Relaxed structures from a DFT study of La in place of Hf paired with a vacancy of O at the 180° domain wall on (010) in polar orthorhombic (Pca21) Hf0.5Zr0.5O2

They can include metastable forms and reference structures, such as a clean host or a free molecule. Learned potentials proposed many of the starting structures, and made any amorphous part.

The defect with the wall at one place (Hf27LaO111Zr28, charge +1), relaxed in r2SCAN+rVV10:
167
Lattice="5.0629 5.2509 0 -5.0629 5.2509 0 0.001 0.0001 35.2089" pbc="T T T"
O -1.232 1.371 0.23
O -3.779 6.5 0.233
O 1.284 6.5 0.233
O -1.232 6.622 0.23
Hf 0.064 2.801 1.14
Zr -2.468 5.071 1.144
Zr 2.595 5.071 1.144
Hf 0.064 8.052 1.14
O -3.12 3.269 2.105
O 1.944 3.268 2.104
O -0.578 4.553 2.133
O -0.579 9.804 2.134
O -0.555 1.934 2.882
O -3.098 5.891 2.907
O 1.965 5.891 2.907
O -0.555 7.185 2.882
Hf 0.097 0.171 3.833
Hf 0.097 5.422 3.832
Zr -2.435 7.7 3.824
Zr 2.628 7.7 3.823
O -1.17 3.859 4.811
O -3.716 4.008 4.811
O 1.346 4.007 4.808
O -1.169 9.111 4.812
O -1.155 1.228 5.226
O -1.154 6.48 5.225
O -3.701 6.639 5.227
O 1.361 6.64 5.227
Hf 0.093 2.792 6.152
Zr -2.436 5.081 6.157
Zr 2.623 5.08 6.155
Hf 0.094 8.042 6.15
O -3.133 3.296 7.158
O 1.932 3.292 7.154
O -0.584 4.533 7.176
O -0.595 9.776 7.185
O -0.566 1.917 7.884
O -3.105 5.912 7.908
O 1.958 5.907 7.907
O -0.564 7.169 7.884
Hf 0.115 0.168 8.839
Hf 0.117 5.416 8.845
Zr -2.407 7.71 8.832
Zr 2.646 7.705 8.836
O -1.154 3.852 9.837
O -3.704 4.026 9.845
O 1.367 4.016 9.844
O -1.142 9.102 9.87
O -1.123 6.472 10.249
O -3.67 6.65 10.24
O 1.387 6.653 10.241
O -1.122 1.21 10.253
Hf 0.12 2.777 11.163
Zr -2.424 5.093 11.166
Zr 2.647 5.074 11.188
Hf 0.12 8.04 11.177
O -3.118 3.315 12.174
O 1.932 3.293 12.195
O -0.607 4.506 12.196
O -0.631 9.732 12.328
O -0.536 1.897 12.898
O -3.08 5.941 12.943
O 1.943 5.935 12.891
O -0.551 7.174 12.909
Zr -2.351 2.468 13.817
Hf 0.117 5.39 13.809
Hf -4.891 5.42 13.921
Zr -2.366 7.717 13.877
O 1.411 4.034 14.799
O -1.1 3.812 14.88
O -3.652 3.982 14.851
O -1.087 6.446 15.211
O 1.419 6.628 15.198
O -1.086 9.121 15.248
O -1.11 1.164 15.286
O -3.639 6.672 15.284
Zr -2.346 5.091 16.222
Zr 2.5 5.134 16.168
Hf 0.226 7.881 16.202
Hf 0.164 2.827 16.255
O -0.477 4.655 17.179
O 1.976 3.411 17.251
O -3.322 3.512 17.329
O -0.711 2.01 17.819
O -2.892 6.042 17.885
O 1.938 6.012 17.908
O -0.53 7.427 17.98
La -4.949 5.273 18.809
Hf 0.096 5.436 19.002
Zr -2.453 7.725 19.027
Zr 2.619 7.726 19.04
O -1.124 3.883 19.882
O 1.351 4.052 19.92
O -3.624 3.93 20.06
O -1.22 9.018 20.073
O -1.166 6.462 20.314
O 1.324 6.611 20.331
O -1.235 1.321 20.391
O -3.697 6.646 20.35
Hf 0.085 2.783 21.331
Zr -2.42 5.079 21.375
Zr 2.632 5.083 21.366
Hf 0.106 8.021 21.383
O -3.108 3.266 22.335
O 1.93 3.275 22.286
O -0.57 4.55 22.29
O -0.557 9.809 22.313
O -0.613 7.153 23.046
O -0.576 1.927 23.056
O -3.131 5.895 23.078
O 1.921 5.897 23.078
Hf 0.062 0.172 24.05
Zr -2.486 7.699 24.039
Hf 0.058 5.415 24.05
Zr 2.597 7.691 24.06
O 1.278 3.874 24.966
O -1.233 3.993 24.964
O 3.826 3.989 24.959
O 1.281 9.123 24.973
O 1.31 1.367 25.412
O -1.208 6.499 25.411
O 3.861 6.493 25.422
O 1.304 6.609 25.412
Hf 0.014 8.047 26.349
Hf 0.019 2.798 26.355
Zr -2.514 5.069 26.358
Zr 2.551 5.063 26.358
O -1.864 3.259 27.286
O 0.658 4.554 27.319
O -1.866 8.51 27.287
O 0.656 9.807 27.319
O 0.652 1.927 28.07
O -1.868 5.891 28.095
O 3.194 5.89 28.095
O 0.651 7.178 28.068
Hf 0.004 0.167 29.046
Hf 0.005 5.419 29.045
Zr -2.527 7.696 29.04
Zr 2.535 7.697 29.037
O 1.265 3.86 29.991
O -1.252 4 29.987
O 3.811 3.999 29.988
O 1.264 9.111 29.991
O -1.253 1.375 30.418
O -3.799 6.486 30.415
O 1.264 6.486 30.415
O -1.252 6.625 30.418
Hf 0.005 2.794 31.358
Zr -2.526 5.072 31.365
Zr 2.536 5.072 31.365
Hf 0.005 8.045 31.359
O -1.866 3.267 32.31
O 0.652 4.555 32.335
O -1.866 8.518 32.31
O 0.652 9.805 32.335
O 0.659 1.933 33.089
O -1.863 5.887 33.117
O 3.2 5.887 33.117
O 0.66 7.184 33.089
Zr -2.51 7.694 34.045
Zr 2.554 7.694 34.046
Hf 0.021 0.176 34.051
Hf 0.021 5.427 34.051
O -1.203 3.878 34.986
O -3.75 3.993 34.988
O 1.312 3.993 34.988
O -1.203 9.129 34.986

The defect with the wall at one place (Hf27LaO111Zr28, charge +1), relaxed in r2SCAN+rVV10:
167
Lattice="5.0629 5.2509 0 -5.0629 5.2509 0 0.001 0.0001 35.2089" pbc="T T T"
O -1.246 1.365 0.232
O -3.792 6.495 0.235
O 1.27 6.495 0.234
O -1.246 6.616 0.232
Hf 0.042 2.793 1.142
Zr -2.489 5.065 1.146
Zr 2.574 5.065 1.146
Hf 0.043 8.044 1.142
O 1.916 3.259 2.1
O -0.607 4.545 2.128
O 1.917 8.51 2.1
O -0.607 9.796 2.127
O -0.595 1.928 2.881
O -3.141 5.876 2.907
O 1.922 5.876 2.907
O -0.595 7.179 2.882
Hf 0.04 0.161 3.83
Hf 0.041 5.413 3.831
Zr -2.493 7.685 3.821
Zr 2.57 7.685 3.822
O -1.236 3.849 4.801
O -3.783 3.989 4.799
O 1.279 3.99 4.801
O -1.237 9.1 4.799
O 1.293 1.373 5.222
O -1.223 6.465 5.219
O 3.84 6.466 5.218
O 1.294 6.624 5.223
Hf 0.017 2.774 6.141
Zr -2.515 5.065 6.145
Zr 2.551 5.066 6.147
Hf 0.016 8.026 6.143
O 1.848 3.277 7.139
O 1.849 8.527 7.14
O -0.677 4.508 7.17
O -0.667 9.766 7.159
O -0.662 1.901 7.872
O -3.202 5.882 7.896
O 1.86 5.886 7.9
O -0.661 7.154 7.872
Hf 0.007 0.149 8.831
Hf 0.004 5.401 8.829
Zr -2.531 7.682 8.823
Zr 2.543 7.684 8.819
O -1.264 3.825 9.845
O -3.817 3.99 9.829
O 1.235 3.996 9.821
O -1.276 9.09 9.813
O 1.262 1.378 10.219
O -1.247 6.445 10.233
O 3.817 6.449 10.236
O 1.271 6.627 10.23
Zr 2.509 5.068 11.147
Hf -0.009 8.014 11.14
Hf -0.018 2.755 11.162
Zr -2.545 5.058 11.163
O 1.808 3.281 12.127
O 4.316 4.479 12.178
O 1.796 8.523 12.193
O -0.737 4.468 12.264
O -0.721 1.902 12.915
O -3.258 5.893 12.857
O 1.836 5.893 12.937
O -0.666 7.122 12.867
Hf -0.066 0.118 13.825
Zr -2.503 7.701 13.77
Hf 0.015 5.39 13.866
Zr 2.524 7.699 13.87
O 1.275 3.923 14.793
O -3.848 4.021 14.853
O -1.266 9.086 14.87
O 1.231 1.367 15.086
O -1.308 3.843 15.086
O -1.271 6.443 15.22
O 3.785 6.372 15.294
O 1.232 6.679 15.272
Zr -2.67 5.195 16.108
Hf 0.038 2.676 16.162
Zr 2.377 5.067 16.236
Hf -0.072 8.005 16.236
O 0.595 4.319 17.202
O -3.541 3.717 17.377
O 3.597 3.872 17.408
O -3.29 6.627 17.514
O -0.845 2.199 17.819
O -0.607 6.79 17.823
O 2.086 6.086 18.01
La 0.065 0.132 18.784
Hf 0.293 5.383 19.011
Zr -2.247 7.702 19.037
Zr 2.626 7.754 19.084
O -1.141 4.083 19.846
O 1.424 3.833 19.897
O -3.658 3.809 20.096
O -1.169 9.189 20.091
O -3.593 6.611 20.315
O -1.099 6.56 20.332
O -1.193 1.39 20.418
O 1.36 6.547 20.384
Hf 0.138 2.785 21.315
Zr -2.417 5.099 21.351
Zr 2.654 5.082 21.393
Hf 0.109 8.049 21.408
O -1.703 3.315 22.286
O 0.78 4.556 22.284
O -4.271 4.561 22.357
O -1.731 8.552 22.371
O 0.785 1.914 23.009
O -1.717 5.937 23.049
O 3.322 5.927 23.081
O 0.806 7.158 23.061
Hf 0.103 5.416 24.04
Zr 2.643 7.73 24.03
Hf 0.095 0.173 24.057
Zr -2.438 7.706 24.061
O -3.718 3.856 24.996
O 1.337 3.859 24.981
O -1.174 4.028 24.989
O -1.171 9.278 25.005
O -1.168 1.405 25.401
O -3.718 6.486 25.399
O 1.353 6.487 25.402
O -1.162 6.634 25.401
Hf 0.078 2.804 26.37
Zr -2.451 5.078 26.376
Zr 2.61 5.088 26.372
Hf 0.084 8.047 26.366
O -1.774 3.286 27.326
O 0.745 4.549 27.349
O -1.781 8.53 27.321
O -4.316 4.545 27.353
O 0.737 1.912 28.058
O -1.782 5.915 28.087
O 3.283 5.917 28.084
O 0.738 7.164 28.062
Zr -2.477 7.708 29.046
Zr 2.585 7.707 29.05
Hf 0.056 0.167 29.056
Hf 0.055 5.419 29.056
O 1.301 3.857 30.002
O -1.214 4.011 30
O 3.849 4.011 29.999
O 1.302 9.108 30.005
O -1.216 1.379 30.423
O -3.762 6.488 30.421
O 1.302 6.488 30.422
O -1.215 6.63 30.423
Hf 0.032 2.797 31.367
Zr -2.499 5.073 31.372
Zr 2.564 5.072 31.372
Hf 0.032 8.048 31.367
O -1.852 3.263 32.315
O 0.668 4.558 32.34
O -1.852 8.514 32.314
O 0.667 9.81 32.341
O 0.663 1.93 33.095
O -1.859 5.887 33.122
O 3.204 5.887 33.122
O 0.663 7.181 33.095
Zr -2.514 7.693 34.047
Zr 2.549 7.693 34.047
Hf 0.016 0.171 34.056
Hf 0.016 5.422 34.056
O -1.215 3.874 34.986
O -3.763 3.987 34.99
O 1.3 3.987 34.99
O -1.215 9.125 34.986
